Relaxed surfaces of GaCoW2 (P4/nmm)

Miller indices refer to the conventional cell with roughly a = 3.1 Å, c = 11.9 Å. A slab's termination, or an adsorbate's site, needn't be the most stable one. Unless it was free, the lattice is the bulk crystal's, which may come from another functional.

A (001) slab with NH3 added as an adsorbate (Co8Ga8H3NW16, net moment 16.6 μB), relaxed in RPBE with the first 16 atoms held:
36
Lattice="6.3791 0 0 0 6.3791 0 0 0 24.9346" pbc="T T F"
Ga 2.392 2.392 6.08
Ga 5.582 2.392 6.08
Ga 2.392 5.582 6.08
Ga 5.582 5.582 6.08
Co 0.797 0.797 7.419
Co 3.987 0.797 7.419
Co 0.797 3.987 7.419
Co 3.987 3.987 7.419
W 2.392 2.392 8.878
W 5.582 2.392 8.878
W 2.392 5.582 8.878
W 5.582 5.582 8.878
W 0.797 0.797 10.405
W 3.987 0.797 10.405
W 0.797 3.987 10.405
W 3.987 3.987 10.405
W 2.391 2.391 12.028
W 5.582 2.391 12.028
W 2.391 5.582 12.028
W 5.582 5.582 12.028
W 0.797 0.797 13.58
W 3.987 0.796 13.558
W 0.798 3.987 13.558
W 3.986 3.987 13.554
Co 2.393 2.391 15.007
Co 5.58 2.392 15.005
Co 2.392 5.58 15.009
Co 5.581 5.58 15.008
Ga 3.988 3.985 16.28
Ga 0.795 0.797 16.423
Ga 3.987 0.797 16.366
Ga 0.795 3.985 16.366
N 3.978 3.986 18.437
H 4.598 3.253 18.79
H 3.024 3.815 18.769
H 4.297 4.898 18.774
